Relaxed structures: CsK5P2

In CsK5P2, every P atom was replaced by As or Sb. Each began in the structure of CsK5P2, and the atoms and the lattice relaxed within its symmetry.

CsK5P2 (P3m1), relaxed in r2SCAN (VASP):
{"group": "P3m1", "cell": {"a": 5.72, "c": 10.421}, "sites": [["Cs", "1a", 0, 0, 0.0029], ["K", "1a", 0, 0, 0.3396], ["K", "1b", "1/3", "2/3", 0.4944], ["K", "1b", "1/3", "2/3", 0.8293], ["K", "1c", "2/3", "1/3", 0.1785], ["K", "1c", "2/3", "1/3", 0.6521], ["P", "1a", 0, 0, 0.6573], ["P", "1b", "1/3", "2/3", 0.1757]]}

CsK5P2 (P3m1), relaxed in PBEsol (VASP):
{"group": "P3m1", "cell": {"a": 5.674, "c": 10.295}, "sites": [["Cs", "1a", 0, 0, 0.0021], ["K", "1a", 0, 0, 0.3407], ["K", "1b", "1/3", "2/3", 0.4928], ["K", "1b", "1/3", "2/3", 0.8309], ["K", "1c", "2/3", "1/3", 0.1783], ["K", "1c", "2/3", "1/3", 0.6544], ["P", "1a", 0, 0, 0.6581], ["P", "1b", "1/3", "2/3", 0.1725]]}

CsK5P2 (P3m1), relaxed in SCAN+rVV10 (VASP):
{"group": "P3m1", "cell": {"a": 5.671, "c": 10.324}, "sites": [["Cs", "1a", 0, 0, 0.0025], ["K", "1a", 0, 0, 0.3387], ["K", "1b", "1/3", "2/3", 0.4956], ["K", "1b", "1/3", "2/3", 0.8317], ["K", "1c", "2/3", "1/3", 0.1795], ["K", "1c", "2/3", "1/3", 0.6527], ["P", "1a", 0, 0, 0.6553], ["P", "1b", "1/3", "2/3", 0.1738]]}

CsK5P2 (P3m1), relaxed in LDA (SIESTA):
{"group": "P3m1", "cell": {"a": 5.525, "c": 9.992}, "sites": [["Cs", "1a", 0, 0, 0.0023], ["K", "1a", 0, 0, 0.3387], ["K", "1b", "1/3", "2/3", 0.4954], ["K", "1b", "1/3", "2/3", 0.8315], ["K", "1c", "2/3", "1/3", 0.1757], ["K", "1c", "2/3", "1/3", 0.655], ["P", "1a", 0, 0, 0.6583], ["P", "1b", "1/3", "2/3", 0.1728]]}

CsK5As2 (P3m1), relaxed in PBEsol (VASP):
{"group": "P3m1", "cell": {"a": 5.796, "c": 10.509}, "sites": [["As", "1a", 0, 0, 0.6584], ["As", "1b", "1/3", "2/3", 0.1722], ["Cs", "1a", 0, 0, 0.0021], ["K", "1a", 0, 0, 0.34], ["K", "1b", "1/3", "2/3", 0.493], ["K", "1b", "1/3", "2/3", 0.831], ["K", "1c", "2/3", "1/3", 0.179], ["K", "1c", "2/3", "1/3", 0.6541]]}

CsK5As2 (P3m1), relaxed in SCAN+rVV10 (VASP):
{"group": "P3m1", "cell": {"a": 5.795, "c": 10.529}, "sites": [["As", "1a", 0, 0, 0.6571], ["As", "1b", "1/3", "2/3", 0.1749], ["Cs", "1a", 0, 0, 0.0023], ["K", "1a", 0, 0, 0.3377], ["K", "1b", "1/3", "2/3", 0.4953], ["K", "1b", "1/3", "2/3", 0.831], ["K", "1c", "2/3", "1/3", 0.1798], ["K", "1c", "2/3", "1/3", 0.6519]]}

CsK5Sb2 (P3m1), relaxed in PBEsol (VASP):
{"group": "P3m1", "cell": {"a": 6.066, "c": 10.995}, "sites": [["Cs", "1a", 0, 0, 0.0025], ["K", "1a", 0, 0, 0.3369], ["K", "1b", "1/3", "2/3", 0.4952], ["K", "1b", "1/3", "2/3", 0.83], ["K", "1c", "2/3", "1/3", 0.1816], ["K", "1c", "2/3", "1/3", 0.6532], ["Sb", "1a", 0, 0, 0.6581], ["Sb", "1b", "1/3", "2/3", 0.1722]]}

CsK5Sb2 (P3m1), relaxed in SCAN+rVV10 (VASP):
{"group": "P3m1", "cell": {"a": 6.085, "c": 11.031}, "sites": [["Cs", "1a", 0, 0, 0.0035], ["K", "1a", 0, 0, 0.3355], ["K", "1b", "1/3", "2/3", 0.4971], ["K", "1b", "1/3", "2/3", 0.8296], ["K", "1c", "2/3", "1/3", 0.1812], ["K", "1c", "2/3", "1/3", 0.6507], ["Sb", "1a", 0, 0, 0.6575], ["Sb", "1b", "1/3", "2/3", 0.1747]]}

CsK5Sb2 (P3m1), relaxed in LDA (SIESTA):
{"group": "P3m1", "cell": {"a": 5.905, "c": 10.638}, "sites": [["Cs", "1a", 0, 0, 0.0029], ["K", "1a", 0, 0, 0.3349], ["K", "1b", "1/3", "2/3", 0.4973], ["K", "1b", "1/3", "2/3", 0.831], ["K", "1c", "2/3", "1/3", 0.1795], ["K", "1c", "2/3", "1/3", 0.654], ["Sb", "1a", 0, 0, 0.6579], ["Sb", "1b", "1/3", "2/3", 0.1724]]}

CsK5As2 (P3m1), held on the lattice of CsK5P2, relaxed in r2SCAN (VASP):
{"group": "P3m1", "cell": {"a": 5.72, "c": 10.421}, "sites": [["As", "1a", 0, 0, 0.6575], ["As", "1b", "1/3", "2/3", 0.1757], ["Cs", "1a", 0, 0, 0.0024], ["K", "1a", 0, 0, 0.3373], ["K", "1b", "1/3", "2/3", 0.4967], ["K", "1b", "1/3", "2/3", 0.8304], ["K", "1c", "2/3", "1/3", 0.1791], ["K", "1c", "2/3", "1/3", 0.6506]]}

CsK5As2 (P3m1), held on the lattice of CsK5P2, relaxed in PBEsol (VASP):
{"group": "P3m1", "cell": {"a": 5.674, "c": 10.295}, "sites": [["As", "1a", 0, 0, 0.6583], ["As", "1b", "1/3", "2/3", 0.1727], ["Cs", "1a", 0, 0, 0.0018], ["K", "1a", 0, 0, 0.3383], ["K", "1b", "1/3", "2/3", 0.495], ["K", "1b", "1/3", "2/3", 0.8314], ["K", "1c", "2/3", "1/3", 0.1788], ["K", "1c", "2/3", "1/3", 0.6535]]}

CsK5As2 (P3m1), held on the lattice of CsK5P2, relaxed in SCAN+rVV10 (VASP):
{"group": "P3m1", "cell": {"a": 5.674, "c": 10.322}, "sites": [["As", "1a", 0, 0, 0.6573], ["As", "1b", "1/3", "2/3", 0.1762], ["Cs", "1a", 0, 0, 0.0021], ["K", "1a", 0, 0, 0.3364], ["K", "1b", "1/3", "2/3", 0.4983], ["K", "1b", "1/3", "2/3", 0.8313], ["K", "1c", "2/3", "1/3", 0.1788], ["K", "1c", "2/3", "1/3", 0.6494]]}
